Relaxed structures from a DFT study of these cases:
- butyltrihydroxysilane adsorbed on bare W(110)
- the reaction Si(nBu)(OH)3 → Si(nBu)(OH)2* + OH* (Si(nBu)(OH)3 = butyltrihydroxysilane) on bare W(110)
- the reaction Si(nBu)(OH)3 → C4H11O3Si* + H* (by O-H scission; Si(nBu)(OH)3 = butyltrihydroxysilane) on bare W(110)
- the reaction Si(nBu)(OH)3 → C4H11O3Si* + H* (by C-H scission; Si(nBu)(OH)3 = butyltrihydroxysilane) on bare W(110)

They can include metastable forms and reference structures, such as a clean host or a free molecule. Learned potentials proposed many of the starting structures, and made any amorphous part.

A slab (C4H12O3SiW64), relaxed in r2SCAN+rVV10 with the first 32 atoms held:
84
Lattice="10.9511 0 0 -3.6504 10.3248 0 0 0 30" pbc="T T F"
W 0.913 1.291 6
W 3.65 1.291 6
W 6.388 1.291 6
W 9.126 1.291 6
W 0 3.872 6
W 2.738 3.872 6
W 5.476 3.872 6
W 8.213 3.872 6
W -0.913 6.453 6
W 1.825 6.453 6
W 4.563 6.453 6
W 7.301 6.453 6
W -1.825 9.034 6
W 0.913 9.034 6
W 3.65 9.034 6
W 6.388 9.034 6
W 0 0 8.235
W 2.738 0 8.235
W 5.476 0 8.235
W 8.213 0 8.235
W -0.913 2.581 8.235
W 1.825 2.581 8.235
W 4.563 2.581 8.235
W 7.301 2.581 8.235
W -1.825 5.162 8.235
W 0.913 5.162 8.235
W 3.65 5.162 8.235
W 6.388 5.162 8.235
W -2.738 7.744 8.235
W 0 7.744 8.235
W 2.738 7.744 8.235
W 5.476 7.744 8.235
W 0.911 1.288 10.476
W 3.651 1.29 10.473
W 6.387 1.291 10.478
W 9.125 1.29 10.48
W -0.003 3.873 10.477
W 2.73 3.88 10.483
W 5.466 3.879 10.478
W 8.212 3.87 10.473
W -0.901 6.447 10.48
W 1.834 6.443 10.484
W 4.566 6.453 10.474
W 7.302 6.454 10.473
W -1.826 9.032 10.477
W 0.911 9.035 10.472
W 3.651 9.036 10.476
W 6.389 9.034 10.48
W 5.475 0.006 12.644
W 1.81 2.54 12.61
W 4.55 2.566 12.632
W 7.291 2.583 12.647
W 10.022 2.563 12.638
W 9.117 5.15 12.628
W 6.402 5.172 12.625
W -2.73 7.744 12.646
W 0.008 7.756 12.628
W 2.753 7.777 12.611
W 5.492 7.766 12.635
W -0.911 10.32 12.65
W 8.217 0.008 12.654
W 0.895 5.16 12.716
W 3.672 5.162 12.711
W 7.299 10.322 12.656
O 1.005 4.996 14.993
O 3.591 5.287 14.951
H 0.241 4.414 15.138
H 4.027 6.123 15.174
H 2.71 2.518 15.436
H 1.84 7.557 15.456
H 1.393 9.955 15.847
Si 2.37 4.693 15.922
O 2.545 3.114 16.186
H 3.083 9.609 16.201
C 1.758 7.919 16.495
C 2.058 9.409 16.522
H 0.715 7.736 16.779
H 3.72 7.242 17.067
C 2.682 7.118 17.406
C 2.336 5.622 17.512
H 1.928 9.82 17.526
H 1.337 5.505 17.948
H 3.023 5.117 18.199
H 2.658 7.556 18.409

A slab (C4H12O3SiW64), relaxed in r2SCAN+rVV10 with the first 32 atoms held:
84
Lattice="10.9511 0 0 -3.6504 10.3248 0 0 0 30" pbc="T T F"
W 0.913 1.291 6
W 3.65 1.291 6
W 6.388 1.291 6
W 9.126 1.291 6
W 0 3.872 6
W 2.738 3.872 6
W 5.476 3.872 6
W 8.213 3.872 6
W -0.913 6.453 6
W 1.825 6.453 6
W 4.563 6.453 6
W 7.301 6.453 6
W -1.825 9.034 6
W 0.913 9.034 6
W 3.65 9.034 6
W 6.388 9.034 6
W 0 0 8.235
W 2.738 0 8.235
W 5.476 0 8.235
W 8.213 0 8.235
W -0.913 2.581 8.235
W 1.825 2.581 8.235
W 4.563 2.581 8.235
W 7.301 2.581 8.235
W -1.825 5.162 8.235
W 0.913 5.162 8.235
W 3.65 5.162 8.235
W 6.388 5.162 8.235
W -2.738 7.744 8.235
W 0 7.744 8.235
W 2.738 7.744 8.235
W 5.476 7.744 8.235
W 0.912 1.29 10.476
W 3.651 1.289 10.477
W 6.39 1.288 10.476
W 9.116 1.299 10.48
W 0 3.871 10.47
W 2.737 3.871 10.472
W 5.488 3.867 10.485
W 8.203 3.877 10.484
W 4.571 6.445 10.479
W -0.912 6.455 10.476
W 1.827 6.453 10.478
W 7.298 6.456 10.476
W -1.825 9.035 10.479
W 0.913 9.033 10.481
W 3.649 9.033 10.474
W 6.389 9.038 10.473
W 10.946 0.004 12.645
W -0.901 2.591 12.626
W 1.822 2.577 12.641
W 4.535 2.555 12.611
W -1.799 5.188 12.613
W 0.919 5.165 12.64
W 3.639 5.151 12.629
W 2.742 7.738 12.649
W -2.73 7.765 12.639
W 5.481 7.76 12.626
W 1.814 10.303 12.639
W 4.555 10.31 12.629
W 7.306 2.567 12.715
W 6.383 5.18 12.708
W 0.003 7.747 12.653
W -0.917 10.318 12.653
O 7.186 2.655 14.958
O 6.442 5.146 15.018
H 6.624 6.089 15.163
H 6.686 1.886 15.266
H -0.949 2.744 15.421
H -1.575 5.19 15.397
H 1.484 2.1 15.684
H 0.775 4.513 15.668
Si 7.306 4.024 15.904
C 9.048 4.52 16.209
C -0.904 3.364 16.332
C 0.524 3.857 16.514
C 1.529 2.718 16.588
H 2.551 3.094 16.674
H 9.066 5.135 17.118
H 9.768 2.699 17.157
H 5.594 3.667 17.329
O 6.552 3.732 17.313
H 1.332 2.064 17.441
H 0.583 4.481 17.413

A slab (C4H12O3SiW64), relaxed in r2SCAN+rVV10 with the first 32 atoms held:
84
Lattice="10.9511 0 0 -3.6504 10.3248 0 0 0 30" pbc="T T F"
W 0.913 1.291 6
W 3.65 1.291 6
W 6.388 1.291 6
W 9.126 1.291 6
W 0 3.872 6
W 2.738 3.872 6
W 5.476 3.872 6
W 8.213 3.872 6
W -0.913 6.453 6
W 1.825 6.453 6
W 4.563 6.453 6
W 7.301 6.453 6
W -1.825 9.034 6
W 0.913 9.034 6
W 3.65 9.034 6
W 6.388 9.034 6
W 0 0 8.235
W 2.738 0 8.235
W 5.476 0 8.235
W 8.213 0 8.235
W -0.913 2.581 8.235
W 1.825 2.581 8.235
W 4.563 2.581 8.235
W 7.301 2.581 8.235
W -1.825 5.162 8.235
W 0.913 5.162 8.235
W 3.65 5.162 8.235
W 6.388 5.162 8.235
W -2.738 7.744 8.235
W 0 7.744 8.235
W 2.738 7.744 8.235
W 5.476 7.744 8.235
W 0.914 1.288 10.474
W 3.658 1.279 10.481
W 6.382 1.293 10.503
W 9.125 1.289 10.48
W 0.006 3.873 10.472
W 2.747 3.861 10.476
W 5.479 3.864 10.476
W 8.22 3.878 10.467
W -0.915 6.451 10.485
W 1.823 6.451 10.471
W 4.564 6.453 10.464
W 7.301 6.457 10.476
W -1.828 9.036 10.482
W 0.905 9.026 10.469
W 3.649 9.043 10.487
W 6.381 9.043 10.48
W -0.889 2.586 12.618
W 1.813 2.575 12.626
W -1.811 5.177 12.634
W 0.92 5.16 12.643
W 3.654 5.169 12.612
W 6.377 5.194 12.621
W 0.006 7.746 12.643
W 2.717 7.705 12.601
W 5.454 7.738 12.645
W 8.209 7.75 12.646
W -0.913 10.32 12.636
W 7.279 10.322 12.647
W 5.456 0.009 12.7
W 4.568 2.578 12.749
W 7.343 2.652 12.652
W 4.582 10.286 12.701
O 6.926 0.078 14.467
H 8.074 2.719 14.649
Si 5.772 1.561 14.925
O 4.444 2.74 14.958
H 3.221 9.632 15.052
H 4.653 3.641 15.24
H 6.433 4.619 15.266
C 7.255 2.62 15.431
H 8.916 4.8 15.385
C 7.012 4.016 15.993
H 7.498 6.767 15.992
O 5.265 0.638 16.209
H 7.8 1.996 16.153
C 8.294 4.781 16.298
H 4.375 0.84 16.505
C 8.035 6.204 16.762
H 6.395 3.954 16.899
H 8.88 4.228 17.041
H -1.984 6.731 16.968
H 7.429 6.217 17.673

A slab (C4H12O3SiW64), relaxed in r2SCAN+rVV10 with the first 32 atoms held:
84
Lattice="10.9511 0 0 -3.6504 10.3248 0 0 0 30" pbc="T T F"
W 0.913 1.291 6
W 3.65 1.291 6
W 6.388 1.291 6
W 9.126 1.291 6
W 0 3.872 6
W 2.738 3.872 6
W 5.476 3.872 6
W 8.213 3.872 6
W -0.913 6.453 6
W 1.825 6.453 6
W 4.563 6.453 6
W 7.301 6.453 6
W -1.825 9.034 6
W 0.913 9.034 6
W 3.65 9.034 6
W 6.388 9.034 6
W 0 0 8.235
W 2.738 0 8.235
W 5.476 0 8.235
W 8.213 0 8.235
W -0.913 2.581 8.235
W 1.825 2.581 8.235
W 4.563 2.581 8.235
W 7.301 2.581 8.235
W -1.825 5.162 8.235
W 0.913 5.162 8.235
W 3.65 5.162 8.235
W 6.388 5.162 8.235
W -2.738 7.744 8.235
W 0 7.744 8.235
W 2.738 7.744 8.235
W 5.476 7.744 8.235
W 0.923 1.284 10.481
W 3.652 1.292 10.477
W 6.39 1.292 10.474
W 9.125 1.292 10.469
W 0 3.87 10.473
W 2.737 3.872 10.481
W 5.475 3.872 10.481
W 8.212 3.871 10.474
W -0.923 6.457 10.479
W 1.825 6.452 10.475
W 4.562 6.454 10.481
W 7.3 6.452 10.478
W -1.827 9.036 10.483
W 0.906 9.042 10.477
W 3.652 9.034 10.471
W 6.396 9.027 10.48
W 5.495 0.01 12.62
W 10.942 0.006 12.618
W 1.828 2.592 12.631
W 4.57 2.586 12.645
W 7.302 2.581 12.641
W 10.035 2.586 12.64
W 9.12 5.148 12.625
W 0.911 5.159 12.65
W 3.648 5.162 12.647
W 6.385 5.155 12.646
W 0.026 7.722 12.601
W 5.461 7.739 12.63
W 4.56 10.323 12.634
W 2.737 0 12.725
W -2.74 7.748 12.723
W 2.737 7.747 12.65
O -2.56 7.862 15.032
O -0.873 10.05 14.98
H 10.439 0.1 15.063
H -2.078 7.053 15.262
H 0.028 9.996 15.327
H 9.78 2.436 15.374
H 1.226 1.894 15.663
Si -2.108 9.281 15.79
C 0.1 0.078 15.985
H 0.402 4.273 16.048
C 0.484 1.51 16.375
C -0.714 2.45 16.378
C -0.343 3.877 16.744
H -1.218 4.531 16.699
H 6.721 9.96 16.726
H 9.463 2.065 17.052
O -1.359 8.872 17.184
H 0.97 1.517 17.359
H 0.072 3.934 17.754
H -1.87 8.522 17.915

A slab (C4H12O3SiW64), relaxed in r2SCAN+rVV10 with the first 32 atoms held:
84
Lattice="10.9511 0 0 -3.6504 10.3248 0 0 0 30" pbc="T T F"
W 0.913 1.291 6
W 3.65 1.291 6
W 6.388 1.291 6
W 9.126 1.291 6
W 0 3.872 6
W 2.738 3.872 6
W 5.476 3.872 6
W 8.213 3.872 6
W -0.913 6.453 6
W 1.825 6.453 6
W 4.563 6.453 6
W 7.301 6.453 6
W -1.825 9.034 6
W 0.913 9.034 6
W 3.65 9.034 6
W 6.388 9.034 6
W 0 0 8.235
W 2.738 0 8.235
W 5.476 0 8.235
W 8.213 0 8.235
W -0.913 2.581 8.235
W 1.825 2.581 8.235
W 4.563 2.581 8.235
W 7.301 2.581 8.235
W -1.825 5.162 8.235
W 0.913 5.162 8.235
W 3.65 5.162 8.235
W 6.388 5.162 8.235
W -2.738 7.744 8.235
W 0 7.744 8.235
W 2.738 7.744 8.235
W 5.476 7.744 8.235
W 0.913 1.29 10.48
W 3.65 1.289 10.468
W 6.39 1.291 10.474
W 9.126 1.291 10.482
W -0.002 3.871 10.478
W 2.732 3.875 10.485
W 5.47 3.877 10.474
W 8.21 3.869 10.473
W -0.908 6.447 10.475
W 1.832 6.446 10.49
W 4.555 6.458 10.481
W 7.302 6.454 10.47
W -1.827 9.035 10.475
W 0.922 9.031 10.473
W 3.651 9.037 10.476
W 6.39 9.034 10.481
W 5.476 0.011 12.629
W 8.221 0.013 12.649
W 1.82 2.555 12.631
W 4.559 2.558 12.627
W 7.297 2.584 12.645
W 10.032 2.574 12.647
W 6.403 5.17 12.631
W 9.112 5.159 12.632
W -0.022 7.76 12.605
W 5.499 7.763 12.619
W -0.91 10.322 12.65
W 0.003 0.002 12.654
W 3.676 5.143 12.681
W 0.895 5.161 12.689
W -2.734 7.744 12.653
W 2.727 7.753 12.696
O 3.557 5.105 15.036
O 2.635 7.571 14.989
H 3.446 4.135 15.067
O 0.972 5.441 15.084
H 0.112 5.872 15.211
H 3.294 8.184 15.346
Si 2.379 6.077 15.66
C 2.461 6.182 17.492
H 4.626 6.139 17.601
H 3.956 7.757 17.611
H 2.295 5.179 17.902
H 1.629 6.798 17.856
C 3.8 6.741 17.997
C 3.889 6.782 19.518
H 5.396 8.337 19.644
H 6.051 6.702 19.654
H 3.727 5.772 19.91
H 3.071 7.397 19.907
C 5.225 7.322 20.009
H 5.269 7.347 21.098

A slab (C4H12O3SiW64), relaxed in r2SCAN+rVV10 with the first 32 atoms held:
84
Lattice="10.9511 0 0 -3.6504 10.3248 0 0 0 30" pbc="T T F"
W 0.913 1.291 6
W 3.65 1.291 6
W 6.388 1.291 6
W 9.126 1.291 6
W 0 3.872 6
W 2.738 3.872 6
W 5.476 3.872 6
W 8.213 3.872 6
W -0.913 6.453 6
W 1.825 6.453 6
W 4.563 6.453 6
W 7.301 6.453 6
W -1.825 9.034 6
W 0.913 9.034 6
W 3.65 9.034 6
W 6.388 9.034 6
W 0 0 8.235
W 2.738 0 8.235
W 5.476 0 8.235
W 8.213 0 8.235
W -0.913 2.581 8.235
W 1.825 2.581 8.235
W 4.563 2.581 8.235
W 7.301 2.581 8.235
W -1.825 5.162 8.235
W 0.913 5.162 8.235
W 3.65 5.162 8.235
W 6.388 5.162 8.235
W -2.738 7.744 8.235
W 0 7.744 8.235
W 2.738 7.744 8.235
W 5.476 7.744 8.235
W 0.913 1.289 10.48
W 3.649 1.289 10.473
W 6.388 1.294 10.472
W 9.125 1.291 10.479
W -0.002 3.87 10.478
W 2.739 3.87 10.478
W 5.465 3.879 10.48
W 8.213 3.872 10.476
W 1.837 6.448 10.485
W -0.913 6.454 10.472
W 4.553 6.458 10.485
W 7.302 6.452 10.471
W -1.823 9.033 10.477
W 0.923 9.026 10.479
W 3.648 9.037 10.475
W 6.39 9.036 10.475
W 5.482 0.015 12.626
W 8.221 0.021 12.636
W 1.811 2.559 12.639
W 4.555 2.566 12.63
W 7.296 2.588 12.646
W 0.88 5.136 12.612
W 6.396 5.174 12.626
W 9.119 5.162 12.644
W -2.731 7.746 12.643
W -0.009 7.731 12.631
W 5.504 7.767 12.609
W -0.907 10.319 12.647
W 0.005 0.006 12.651
W 10.033 2.577 12.654
W 3.657 5.144 12.718
W 2.736 7.76 12.711
O 3.475 5.199 14.973
O 2.838 7.719 15.003
H 2.891 4.462 15.205
H 3.052 8.649 15.182
H 5.93 6.501 15.639
H 5.289 8.955 15.593
H 10.722 0.356 15.799
H 7.631 8.236 15.891
Si 3.553 6.545 15.956
C 5.285 6.945 16.41
C 5.598 8.445 16.518
C 7.084 8.718 16.712
C -3.55 10.204 16.73
H 1.172 0.061 16.825
H 1.682 6.333 17.186
O 2.638 6.293 17.273
H 5.525 6.43 17.347
H 5.024 8.901 17.335
H 10.543 0.386 17.555
H 7.425 8.238 17.636

A slab (C4H12O3SiW64), relaxed in r2SCAN+rVV10 with the first 32 atoms held:
84
Lattice="10.9511 0 0 -3.6504 10.3248 0 0 0 30" pbc="T T F"
W 0.913 1.291 6
W 3.65 1.291 6
W 6.388 1.291 6
W 9.126 1.291 6
W 0 3.872 6
W 2.738 3.872 6
W 5.476 3.872 6
W 8.213 3.872 6
W -0.913 6.453 6
W 1.825 6.453 6
W 4.563 6.453 6
W 7.301 6.453 6
W -1.825 9.034 6
W 0.913 9.034 6
W 3.65 9.034 6
W 6.388 9.034 6
W 0 0 8.235
W 2.738 0 8.235
W 5.476 0 8.235
W 8.213 0 8.235
W -0.913 2.581 8.235
W 1.825 2.581 8.235
W 4.563 2.581 8.235
W 7.301 2.581 8.235
W -1.825 5.162 8.235
W 0.913 5.162 8.235
W 3.65 5.162 8.235
W 6.388 5.162 8.235
W -2.738 7.744 8.235
W 0 7.744 8.235
W 2.738 7.744 8.235
W 5.476 7.744 8.235
W 1.833 6.477 10.437
W 0.907 1.293 10.485
W 3.646 1.291 10.475
W 6.382 1.288 10.472
W 9.121 1.283 10.467
W 0.006 3.856 10.48
W 2.74 3.877 10.496
W 5.476 3.873 10.493
W 8.225 3.87 10.482
W -0.905 6.449 10.479
W 4.571 6.448 10.486
W 7.312 6.447 10.475
W -1.824 9.031 10.473
W 0.911 9.037 10.47
W 3.652 9.036 10.474
W 6.389 9.029 10.479
W 5.471 0.02 12.641
W 7.355 2.538 12.621
W 9.105 5.176 12.649
W -0.006 7.736 12.64
W 2.732 7.726 12.624
W 5.473 7.749 12.638
W 8.203 7.73 12.642
W -0.905 10.306 12.628
W 4.561 10.31 12.634
W 7.31 10.291 12.623
W 1.865 2.549 12.714
W 4.613 2.554 12.666
W 10.034 2.567 12.717
W 0.926 5.174 12.658
W 3.603 5.213 12.657
W 6.423 5.157 12.694
O 4.858 4.264 14.074
Si 0.599 3.981 14.823
O 1.827 2.746 14.948
O -0.695 2.799 14.941
H 4.759 4.304 15.032
H 9.412 3.1 15.299
H 1.549 1.913 15.353
H 9.021 5.375 15.424
H -2.314 7.806 15.745
H 0.045 6.816 15.782
C -1.749 5.832 16.415
H 7.287 6.868 16.381
C 0.609 4.859 16.488
C 8.349 7.084 16.518
C -0.261 6.114 16.57
H 1.658 5.118 16.67
H 8.885 5.089 17.159
H 0.322 4.136 17.265
H -0.091 6.628 17.523
H -2.471 7.569 17.489

A slab (C4H12O3SiW64), relaxed in r2SCAN+rVV10 with the first 32 atoms held:
84
Lattice="10.9511 0 0 -3.6504 10.3248 0 0 0 30" pbc="T T F"
W 0.913 1.291 6
W 3.65 1.291 6
W 6.388 1.291 6
W 9.126 1.291 6
W 0 3.872 6
W 2.738 3.872 6
W 5.476 3.872 6
W 8.213 3.872 6
W -0.913 6.453 6
W 1.825 6.453 6
W 4.563 6.453 6
W 7.301 6.453 6
W -1.825 9.034 6
W 0.913 9.034 6
W 3.65 9.034 6
W 6.388 9.034 6
W 0 0 8.235
W 2.738 0 8.235
W 5.476 0 8.235
W 8.213 0 8.235
W -0.913 2.581 8.235
W 1.825 2.581 8.235
W 4.563 2.581 8.235
W 7.301 2.581 8.235
W -1.825 5.162 8.235
W 0.913 5.162 8.235
W 3.65 5.162 8.235
W 6.388 5.162 8.235
W -2.738 7.744 8.235
W 0 7.744 8.235
W 2.738 7.744 8.235
W 5.476 7.744 8.235
W 0.913 1.293 10.462
W 3.658 1.284 10.484
W 6.384 1.294 10.503
W 9.119 1.295 10.467
W 0.004 3.874 10.468
W 2.746 3.871 10.476
W 5.484 3.866 10.495
W 8.22 3.874 10.476
W 1.828 6.45 10.476
W -0.912 6.452 10.48
W 4.558 6.45 10.477
W 7.304 6.454 10.478
W -1.827 9.033 10.484
W 0.918 9.024 10.474
W 3.639 9.035 10.479
W 6.388 9.034 10.474
W 10.936 0.002 12.638
W -0.898 2.584 12.618
W 1.817 2.567 12.633
W -1.812 5.176 12.637
W 0.927 5.161 12.637
W 6.414 5.195 12.642
W 0.002 7.739 12.642
W 5.467 7.749 12.639
W 8.213 7.728 12.65
W 2.734 7.752 12.649
W -0.962 10.293 12.605
W 4.568 10.31 12.625
W 4.507 2.554 12.695
W 7.392 2.587 12.712
W 3.651 5.154 12.655
W 1.845 10.306 12.706
H 4.935 4.248 13.749
O 5.034 1.287 14.341
O 7.112 2.611 14.935
H 7.917 2.88 15.39
H 3.366 9.884 15.518
Si 5.993 1.547 15.64
H 2.636 2.751 15.633
H 1.21 1.741 15.837
H 3.312 0.387 16.101
O 6.712 0.201 16.178
C 2.085 2.14 16.357
H 4.654 3.289 16.632
C 2.944 1.016 16.922
C 5.132 2.387 17.03
H 1.733 2.808 17.148
H 2.322 0.362 17.54
H 5.896 2.742 17.731
C 4.115 1.505 17.776
H 4.637 0.642 18.197
H 3.716 2.073 18.624

A slab (C4H12O3SiW64), relaxed in r2SCAN+rVV10 with the first 32 atoms held:
84
Lattice="10.9511 0 0 -3.6504 10.3248 0 0 0 30" pbc="T T F"
W 0.913 1.291 6
W 3.65 1.291 6
W 6.388 1.291 6
W 9.126 1.291 6
W 0 3.872 6
W 2.738 3.872 6
W 5.476 3.872 6
W 8.213 3.872 6
W -0.913 6.453 6
W 1.825 6.453 6
W 4.563 6.453 6
W 7.301 6.453 6
W -1.825 9.034 6
W 0.913 9.034 6
W 3.65 9.034 6
W 6.388 9.034 6
W 0 0 8.235
W 2.738 0 8.235
W 5.476 0 8.235
W 8.213 0 8.235
W -0.913 2.581 8.235
W 1.825 2.581 8.235
W 4.563 2.581 8.235
W 7.301 2.581 8.235
W -1.825 5.162 8.235
W 0.913 5.162 8.235
W 3.65 5.162 8.235
W 6.388 5.162 8.235
W -2.738 7.744 8.235
W 0 7.744 8.235
W 2.738 7.744 8.235
W 5.476 7.744 8.235
W 0.909 1.285 10.466
W 3.635 1.294 10.474
W 6.365 1.305 10.486
W 9.124 1.288 10.468
W 0.011 3.863 10.474
W 2.76 3.856 10.501
W 5.467 3.878 10.485
W 8.215 3.873 10.463
W 1.838 6.446 10.476
W -0.911 6.452 10.475
W 4.565 6.457 10.469
W 7.305 6.454 10.475
W -1.826 9.03 10.477
W 0.912 9.037 10.471
W 3.651 9.037 10.474
W 6.39 9.033 10.477
W 7.307 2.591 12.637
W 10.029 2.562 12.602
W -1.813 5.161 12.638
W 0.894 5.189 12.596
W 6.41 5.178 12.612
W -2.729 7.741 12.648
W -0.004 7.746 12.648
W 5.502 7.737 12.637
W 2.751 7.75 12.643
W -0.917 10.308 12.61
W 1.801 10.32 12.634
W 4.579 10.305 12.64
W 7.286 10.309 12.641
W 1.823 2.566 12.71
W 3.664 5.178 12.718
W 4.595 2.573 12.818
H 3.078 9.424 13.738
H 7.552 2.286 14.74
O 1.865 2.776 14.929
O 3.436 5.059 14.969
C 4.74 2.608 15.069
H 2.869 5.776 15.28
H 4.609 1.569 15.405
H 1.038 2.745 15.423
H 6.117 4.261 15.432
Si 3.238 3.492 15.548
C 7.207 2.453 15.789
C 5.922 3.254 15.826
H 7.027 1.434 16.149
H 8.575 4.093 16.104
H 9.263 2.5 16.453
C 8.358 3.108 16.527
H 5.681 3.388 16.896
O 2.796 3.647 17.119
H 8.121 3.234 17.587
H 3.445 3.957 17.752

A slab (C4H12O3SiW64), relaxed in r2SCAN+rVV10 with the first 32 atoms held:
84
Lattice="10.9511 0 0 -3.6504 10.3248 0 0 0 30" pbc="T T F"
W 0.913 1.291 6
W 3.65 1.291 6
W 6.388 1.291 6
W 9.126 1.291 6
W 0 3.872 6
W 2.738 3.872 6
W 5.475 3.872 6
W 8.213 3.872 6
W -0.913 6.453 6
W 1.825 6.453 6
W 4.563 6.453 6
W 7.301 6.453 6
W -1.825 9.034 6
W 0.913 9.034 6
W 3.65 9.034 6
W 6.388 9.034 6
W 0 0 8.235
W 2.738 0 8.235
W 5.476 0 8.235
W 8.213 0 8.235
W -0.913 2.581 8.235
W 1.825 2.581 8.235
W 4.563 2.581 8.235
W 7.301 2.581 8.235
W -1.825 5.162 8.235
W 0.913 5.162 8.235
W 3.65 5.162 8.235
W 6.388 5.162 8.235
W -2.738 7.744 8.235
W 0 7.744 8.235
W 2.738 7.744 8.235
W 5.475 7.744 8.235
W 0.903 1.299 10.48
W 3.649 1.289 10.477
W 6.386 1.288 10.476
W 9.128 1.289 10.477
W -0.012 3.878 10.486
W 2.739 3.872 10.472
W 5.476 3.872 10.473
W 8.224 3.867 10.484
W 7.312 6.445 10.478
W -0.914 6.456 10.475
W 1.826 6.454 10.477
W 4.564 6.452 10.479
W -1.825 9.036 10.473
W 0.912 9.036 10.48
W 3.649 9.033 10.48
W 6.387 9.032 10.473
W 2.735 0.009 12.648
W 1.833 2.592 12.626
W 4.559 2.581 12.649
W 7.267 2.554 12.612
W 6.379 5.144 12.631
W 0.938 5.186 12.615
W 3.655 5.165 12.644
W 5.481 7.732 12.647
W -2.733 7.76 12.625
W 0.011 7.767 12.635
W 4.55 10.303 12.637
W 7.291 10.312 12.629
W 10.044 2.561 12.714
W -1.832 5.183 12.714
W 2.744 7.75 12.654
W 1.825 10.322 12.657
O 9.833 2.595 14.992
O -1.691 5.133 14.953
H 9.518 1.683 15.115
H -1.06 5.827 15.194
H 6.923 3.467 15.445
H 0.938 4.623 15.417
H 3.236 5.468 15.824
Si 9.102 3.782 15.923
O 7.549 3.447 16.19
H 3.123 3.746 16.187
C 2.78 4.737 16.497
C 1.264 4.824 16.453
H 0.944 5.847 16.691
H 0.835 2.818 17.076
C 0.592 3.834 17.4
C -0.934 3.993 17.505
H 3.155 4.929 17.505
H -1.188 4.977 17.917
H 9.606 3.267 18.214
H 1.027 3.95 18.398
